Relaxed structures: Fd-3m C(110) on Imma Zn2SnO4(100) [spinel (110)]

6 cells of C(110) on 1 of Zn2SnO4(100), with [1-1-1] along [010]; the film is strained by +1.2% and −0.7% in the plane and +0.1% along its normal. The learned potential PET-MAD placed the film on the substrate, for up to three pairs of terminations. DFT then relaxed up to 6 Å on each side of the interface, with the rest of the substrate held and the rest of the film rigid, and the same atoms of each slab alone.

The interface (C132H12O64Sn16Zn32), relaxed in r2SCAN+rVV10:
256
Lattice="6.236 0 0 0 8.6596 0 0 0 53.76" pbc="T T F"
O 6.038 6.796 7.169
O 0.669 1.798 7.362
Sn 0.138 8.655 7.802
Zn 0.736 5.498 7.958
Zn 1.648 1.905 9.044
O 4.754 8.602 8.961
O 1.516 4.312 9.086
O 1.656 8.512 9.065
O 4.718 4.628 9.153
Zn 4.628 6.718 9.254
O 3.034 2.311 10.396
Sn 3.134 4.346 10.449
Zn 4.685 1.179 10.463
O 0.119 2.265 10.516
Sn 6.201 4.283 10.568
O 6.176 6.345 10.599
O 3.19 6.373 10.599
Zn 1.556 7.447 10.626
O 1.583 4.298 11.898
O 4.642 4.304 11.941
Zn 1.571 2.182 12.03
Zn 4.68 6.451 12.077
O 4.673 8.648 12.133
O 1.563 0.047 12.164
Sn 0 0 13.531
Sn 3.118 0 13.531
O 0.106 2.038 13.531
O 3.013 2.038 13.531
Zn 4.677 3.108 13.531
Zn 1.559 5.552 13.531
O 3.224 6.622 13.531
O 6.13 6.622 13.531
O 1.559 0.006 14.93
O 4.677 8.654 14.93
Zn 1.559 2.165 15.027
Zn 4.677 6.495 15.027
O 1.559 4.324 15.124
O 4.677 4.335 15.124
Zn 4.677 1.222 16.523
O 0.106 2.292 16.523
O 3.013 2.292 16.523
Sn 0 4.33 16.523
Sn 3.118 4.33 16.523
O 3.224 6.368 16.523
O 6.13 6.368 16.523
Zn 1.559 7.438 16.523
O 1.559 4.324 17.922
O 4.677 4.335 17.922
Zn 1.559 2.165 18.019
Zn 4.677 6.495 18.019
O 1.559 0.006 18.116
O 4.677 8.654 18.116
Sn 0 0 19.515
Sn 3.118 0 19.515
O 0.106 2.038 19.515
O 3.013 2.038 19.515
Zn 4.677 3.108 19.515
Zn 1.559 5.552 19.515
O 3.224 6.622 19.515
O 6.13 6.622 19.515
O 1.559 0.006 20.914
O 4.677 8.654 20.914
Zn 1.559 2.165 21.011
Zn 4.677 6.495 21.011
O 1.559 4.324 21.108
O 4.677 4.335 21.108
Zn 4.677 1.222 22.507
O 0.106 2.292 22.507
O 3.013 2.292 22.507
Sn 0 4.33 22.507
Sn 3.118 4.33 22.507
O 3.224 6.368 22.507
O 6.13 6.368 22.507
Zn 1.559 7.438 22.507
O 1.559 4.324 23.906
O 4.677 4.335 23.906
Zn 1.559 2.165 24.003
Zn 4.677 6.495 24.003
O 1.559 0.006 24.1
O 4.677 8.654 24.1
Sn 0 0 25.5
Sn 3.118 0 25.5
O 0.106 2.038 25.5
O 3.013 2.038 25.5
Zn 4.677 3.108 25.5
Zn 1.559 5.552 25.5
O 3.224 6.622 25.5
O 6.13 6.622 25.5
O 1.553 0.037 26.885
Zn 4.701 6.455 26.948
O 4.684 8.622 26.886
Zn 1.549 2.183 26.981
O 1.521 4.308 27.085
O 4.731 4.348 27.118
Sn 3.11 4.341 28.416
O 3.198 6.385 28.43
Zn 4.673 1.16 28.506
O 0.046 2.297 28.548
O 3.075 2.297 28.45
O 6.217 6.354 28.521
Zn 1.579 7.524 28.538
Sn 0.022 4.325 28.601
Zn 4.715 6.668 29.767
Zn 1.55 2.035 29.865
O 1.649 4.112 29.877
O 4.6 4.584 29.919
O 1.706 0.133 29.999
O 4.693 8.563 30.026
Sn 3.194 8.646 31.288
Zn 3.398 4.176 31.43
O 2.85 2.318 31.786
O 2.865 6.71 31.801
C 3.222 1.952 33.123
C 3.24 6.277 33.099
C 2.658 0.547 33.236
C 5.334 3.337 33.226
C 2.683 4.858 33.157
C 5.333 7.676 33.227
C 1.164 0.425 33.276
C 4.738 2.068 33.256
C 0.552 3.5 33.261
C 1.2 4.742 33.261
C 4.747 6.409 33.276
C 0.551 7.839 33.276
C 5.295 1.242 34.346
C 0.592 1.274 34.341
C 1.157 2.662 34.336
C 4.742 4.169 34.344
C 0.604 5.597 34.323
C 5.306 5.565 34.34
C 1.169 6.987 34.332
C 2.68 2.712 34.354
C 3.216 4.141 34.371
C 2.692 7.031 34.353
C 3.217 8.463 34.396
C 4.74 8.501 34.361
C 1.13 0.524 35.632
C 2.687 0.532 35.643
C 3.211 1.976 35.619
C 4.767 1.981 35.635
C 0.614 3.42 35.627
C 5.292 3.417 35.623
C 1.139 4.854 35.627
C 2.693 4.86 35.632
C 3.216 6.301 35.618
C 4.773 6.312 35.634
C 0.613 7.747 35.629
C 5.294 7.747 35.627
C 0.615 1.252 36.884
C 5.292 1.252 36.884
C 1.135 2.695 36.884
C 2.694 2.695 36.884
C 3.213 4.138 36.884
C 4.772 4.138 36.884
C 0.615 5.582 36.884
C 5.292 5.582 36.884
C 1.135 7.025 36.884
C 2.694 7.025 36.884
C 3.213 8.468 36.884
C 4.772 8.468 36.884
C 1.135 0.53 38.143
C 2.694 0.53 38.143
C 3.213 1.974 38.143
C 4.772 1.974 38.143
C 0.615 3.417 38.143
C 5.292 3.417 38.143
C 1.135 4.86 38.143
C 2.694 4.86 38.143
C 3.213 6.303 38.143
C 4.772 6.303 38.143
C 0.615 7.747 38.143
C 5.292 7.747 38.143
C 0.615 1.252 39.403
C 5.292 1.252 39.403
C 1.135 2.695 39.403
C 2.694 2.695 39.403
C 3.213 4.138 39.403
C 4.772 4.138 39.403
C 0.615 5.582 39.403
C 5.292 5.582 39.403
C 1.135 7.025 39.403
C 2.694 7.025 39.403
C 3.213 8.468 39.403
C 4.772 8.468 39.403
C 1.135 0.53 40.663
C 2.694 0.53 40.663
C 3.213 1.974 40.663
C 4.772 1.974 40.663
C 0.615 3.417 40.663
C 5.292 3.417 40.663
C 1.135 4.86 40.663
C 2.694 4.86 40.663
C 3.213 6.303 40.663
C 4.772 6.303 40.663
C 0.615 7.747 40.663
C 5.292 7.747 40.663
C 0.615 1.252 41.922
C 5.292 1.252 41.922
C 1.135 2.695 41.922
C 2.694 2.695 41.922
C 3.213 4.138 41.922
C 4.772 4.138 41.922
C 0.615 5.582 41.922
C 5.292 5.582 41.922
C 1.135 7.025 41.922
C 2.694 7.025 41.922
C 3.213 8.468 41.922
C 4.772 8.468 41.922
C 1.134 0.531 43.176
C 2.694 0.53 43.176
C 3.213 1.974 43.176
C 4.773 1.973 43.176
C 0.615 3.416 43.176
C 5.292 3.417 43.176
C 1.134 4.861 43.176
C 2.694 4.86 43.176
C 3.213 6.304 43.176
C 4.773 6.303 43.176
C 0.615 7.746 43.176
C 5.292 7.747 43.176
C 5.293 1.25 44.431
C 0.613 1.255 44.432
C 1.136 2.693 44.431
C 2.691 2.698 44.432
C 3.215 4.136 44.431
C 4.77 4.141 44.432
C 0.613 5.584 44.432
C 5.293 5.58 44.431
C 1.136 7.023 44.431
C 2.691 7.028 44.432
C 3.215 8.466 44.431
C 4.77 8.471 44.432
C 1.148 0.517 45.66
C 2.68 0.543 45.66
C 3.227 1.96 45.66
C 4.758 1.987 45.66
C 0.601 3.43 45.66
C 5.306 3.404 45.66
C 1.148 4.847 45.66
C 2.68 4.873 45.66
C 3.227 6.29 45.66
C 4.758 6.316 45.66
C 5.306 7.733 45.66
C 0.601 7.76 45.66
H 3.023 0.05 46.571
H 0.809 1.013 46.571
H 5.101 1.493 46.571
H 2.887 2.456 46.571
H 0.944 2.937 46.571
H 4.966 3.9 46.571
H 3.023 4.38 46.571
H 0.809 5.343 46.571
H 5.101 5.823 46.571
H 2.887 6.786 46.571
H 0.944 7.266 46.571
H 4.966 8.229 46.571

The strained slab of Fd-3m C(110) alone (C132H12), relaxed in r2SCAN+rVV10:
144
Lattice="6.236 0 0 0 8.6596 0 0 0 26.88" pbc="T T F"
C 1.249 0.469 6.802
C 2.679 0.639 6.802
C 3.327 1.912 6.803
C 4.757 2.082 6.802
C 5.405 3.355 6.803
C 0.599 3.526 6.803
C 1.249 4.798 6.803
C 2.679 4.969 6.803
C 3.327 6.241 6.803
C 4.757 6.413 6.803
C 5.406 7.685 6.803
C 0.6 7.856 6.803
C 5.361 1.248 7.856
C 0.642 1.302 7.855
C 1.204 2.69 7.856
C 2.72 2.746 7.855
C 3.285 4.134 7.856
C 4.801 4.189 7.857
C 0.642 5.631 7.856
C 5.362 5.577 7.857
C 1.204 7.02 7.856
C 2.721 7.076 7.856
C 3.284 8.464 7.855
C 4.801 8.518 7.856
C 1.185 0.552 9.149
C 2.74 0.554 9.149
C 3.261 1.993 9.149
C 1.186 4.881 9.15
C 2.742 4.885 9.149
C 3.263 6.324 9.15
C 4.816 1.997 9.151
C 0.662 3.442 9.15
C 5.342 3.436 9.151
C 4.819 6.329 9.151
C 0.663 7.773 9.15
C 5.344 7.767 9.15
C 0.664 1.274 10.403
C 5.341 1.274 10.403
C 1.184 2.718 10.403
C 2.743 2.718 10.403
C 3.262 4.161 10.403
C 4.821 4.161 10.403
C 0.664 5.604 10.403
C 5.341 5.604 10.403
C 1.184 7.048 10.403
C 2.743 7.048 10.403
C 3.262 8.491 10.403
C 4.821 8.491 10.403
C 1.184 0.553 11.663
C 2.743 0.553 11.663
C 3.262 1.996 11.663
C 4.821 1.996 11.663
C 0.664 3.439 11.663
C 5.341 3.439 11.663
C 1.184 4.883 11.663
C 2.743 4.883 11.663
C 3.262 6.326 11.663
C 4.821 6.326 11.663
C 0.664 7.769 11.663
C 5.341 7.769 11.663
C 0.664 1.274 12.923
C 5.341 1.274 12.923
C 1.184 2.718 12.923
C 2.743 2.718 12.923
C 3.262 4.161 12.923
C 4.821 4.161 12.923
C 0.664 5.604 12.923
C 5.341 5.604 12.923
C 1.184 7.048 12.923
C 2.743 7.048 12.923
C 3.262 8.491 12.923
C 4.821 8.491 12.923
C 1.184 0.553 14.182
C 2.743 0.553 14.182
C 3.262 1.996 14.182
C 4.821 1.996 14.182
C 0.664 3.439 14.182
C 5.341 3.439 14.182
C 1.184 4.883 14.182
C 2.743 4.883 14.182
C 3.262 6.326 14.182
C 4.821 6.326 14.182
C 0.664 7.769 14.182
C 5.341 7.769 14.182
C 0.664 1.274 15.442
C 5.341 1.274 15.442
C 1.184 2.718 15.442
C 2.743 2.718 15.442
C 3.262 4.161 15.442
C 4.821 4.161 15.442
C 0.664 5.604 15.442
C 5.341 5.604 15.442
C 1.184 7.048 15.442
C 2.743 7.048 15.442
C 3.262 8.491 15.442
C 4.821 8.491 15.442
C 1.183 0.553 16.695
C 2.743 0.552 16.696
C 3.262 1.996 16.695
C 4.822 1.996 16.696
C 0.664 3.439 16.696
C 5.341 3.44 16.695
C 1.183 4.883 16.695
C 2.743 4.882 16.696
C 3.262 6.326 16.695
C 4.822 6.325 16.696
C 0.664 7.769 16.696
C 5.341 7.769 16.695
C 0.662 1.277 17.952
C 5.343 1.272 17.951
C 1.185 2.716 17.951
C 2.741 2.72 17.952
C 3.264 4.159 17.951
C 4.819 4.164 17.952
C 0.662 5.607 17.952
C 5.343 5.602 17.951
C 1.185 7.045 17.951
C 2.741 7.05 17.952
C 3.264 8.489 17.951
C 4.819 8.493 17.952
C 1.198 0.539 19.18
C 2.729 0.566 19.18
C 3.276 1.983 19.18
C 4.807 2.009 19.18
C 5.355 3.426 19.18
C 0.65 3.452 19.18
C 1.198 4.869 19.18
C 2.729 4.896 19.18
C 3.276 6.313 19.18
C 4.807 6.339 19.18
C 0.65 7.782 19.18
C 5.355 7.756 19.18
H 3.072 0.072 20.091
H 0.858 1.036 20.091
H 5.151 1.516 20.091
H 2.937 2.479 20.091
H 0.993 2.959 20.091
H 5.015 3.922 20.091
H 3.072 4.402 20.091
H 0.858 5.365 20.091
H 5.151 5.846 20.091
H 2.937 6.809 20.091
H 0.993 7.289 20.091
H 5.015 8.252 20.091
